Relaxed structures: I4/mcm Mo5Si3(110) on Pm-3m LaMg(110)

4 cells of Mo5Si3(110) on 6 of LaMg(110), with [001] along [1-12]; the film is strained by +0.8% and −0.8% in the plane and +0.1% along its normal. The learned potential PET-MAD placed the film on the substrate, for up to three pairs of terminations. DFT then relaxed up to 6 Å on each side of the interface, with the rest of the substrate held and the rest of the film rigid, and the same atoms of each slab alone.

The strained slab of I4/mcm Mo5Si3(110) alone (80 Mo and 48 Si atoms), relaxed in r2SCAN+rVV10:
128
Lattice="7.9269 5.6052 0 -7.9269 11.2103 0 0 0 25.6" pbc="T T F"
Si -1.33 3.893 6.553
Si 0.652 5.294 6.553
Si 2.634 6.696 6.553
Si 4.615 8.097 6.553
Si -5.293 9.498 6.553
Si -3.312 10.9 6.553
Si -1.33 12.3 6.553
Si 0.652 13.702 6.553
Si 1.643 1.792 7.479
Si 5.606 4.594 7.479
Si -0.339 8.798 7.479
Si 3.624 11.601 7.479
Mo 2.847 4.292 7.573
Mo -1.543 6.297 7.574
Mo 6.81 7.094 7.574
Mo -3.098 8.496 7.574
Mo 2.42 9.1 7.574
Mo 0.865 11.298 7.573
Mo -3.525 13.304 7.573
Mo 0.438 16.106 7.574
Mo 0.269 3.734 8.559
Mo 4.232 6.536 8.559
Mo 1.034 6.856 8.558
Mo 4.998 9.658 8.558
Mo -1.713 10.74 8.559
Mo -4.911 11.059 8.558
Mo 2.25 13.543 8.559
Mo -0.948 13.862 8.558
Mo 0.662 1.099 9.888
Mo 2.622 2.484 9.889
Mo 4.626 3.901 9.888
Si 2.297 5.069 9.9
Mo 6.586 5.287 9.889
Si -0.995 5.521 9.9
Mo -3.323 6.688 9.889
Si 6.261 7.872 9.9
Mo -1.319 8.105 9.888
Si 2.969 8.323 9.9
Si -3.648 9.273 9.9
Mo 0.64 9.491 9.889
Mo 2.644 10.908 9.888
Si 0.316 12.076 9.9
Si -2.977 12.527 9.9
Si 0.987 15.33 9.9
Mo 0.239 3.777 11.237
Mo 4.202 6.579 11.237
Mo 1.064 6.813 11.236
Mo 5.028 9.616 11.236
Mo -1.743 10.783 11.237
Mo -4.881 11.017 11.236
Mo 2.221 13.586 11.237
Mo -0.917 13.819 11.236
Si 1.641 1.79 12.171
Si 5.605 4.593 12.171
Si -0.34 8.797 12.171
Si 3.623 11.6 12.171
Mo 2.833 4.309 12.291
Mo -1.531 6.282 12.294
Mo 6.797 7.111 12.291
Mo -3.112 8.513 12.291
Mo 2.433 9.084 12.294
Mo 0.852 11.315 12.291
Mo -3.513 13.288 12.294
Mo 0.451 16.091 12.294
Si -1.33 3.893 13.293
Si 0.652 5.295 13.297
Si 2.634 6.696 13.293
Si 4.615 8.097 13.297
Si -5.293 9.498 13.297
Si -3.312 10.9 13.293
Si -1.33 12.301 13.297
Si 0.652 13.702 13.293
Mo 0.855 2.909 14.3
Mo 4.818 5.712 14.3
Mo 0.45 7.681 14.297
Mo -1.127 9.916 14.3
Mo 4.414 10.484 14.297
Mo -5.495 11.885 14.297
Mo 2.837 12.719 14.3
Mo -1.531 14.688 14.297
Si 3.623 3.192 14.386
Si 7.586 5.995 14.386
Si -2.322 7.396 14.386
Si 1.641 10.199 14.386
Mo 2.229 5.165 15.344
Mo -0.928 5.426 15.346
Mo 6.193 7.967 15.344
Mo 3.036 8.228 15.346
Mo -3.716 9.369 15.344
Mo 0.248 12.171 15.344
Mo -2.91 12.432 15.346
Mo 1.054 15.235 15.346
Mo 0.642 1.085 16.678
Mo 2.642 2.497 16.679
Si 0.296 3.69 16.679
Mo 4.606 3.887 16.678
Mo 6.605 5.3 16.679
Si 4.259 6.492 16.679
Mo -3.303 6.701 16.679
Si 1.001 6.896 16.676
Mo -1.339 8.091 16.678
Mo 0.66 9.504 16.679
Si 4.965 9.698 16.676
Si -1.686 10.696 16.679
Mo 2.624 10.894 16.678
Si -4.944 11.1 16.676
Si 2.277 13.499 16.679
Si -0.98 13.902 16.676
Mo 2.263 5.122 18.023
Mo -0.961 5.471 18.02
Mo 6.227 7.925 18.023
Mo 3.003 8.274 18.02
Mo -3.682 9.326 18.023
Mo 0.281 12.129 18.023
Mo -2.942 12.478 18.02
Mo 1.021 15.28 18.02
Mo 0.933 2.8 18.886
Mo 4.897 5.603 18.886
Mo 0.376 7.785 18.881
Mo -1.049 9.807 18.886
Mo 4.34 10.588 18.881
Mo -5.569 11.989 18.881
Mo 2.915 12.609 18.886
Mo -1.605 14.791 18.881
Si 3.622 3.195 19.093
Si 7.585 5.998 19.093
Si -2.323 7.399 19.093
Si 1.64 10.201 19.093
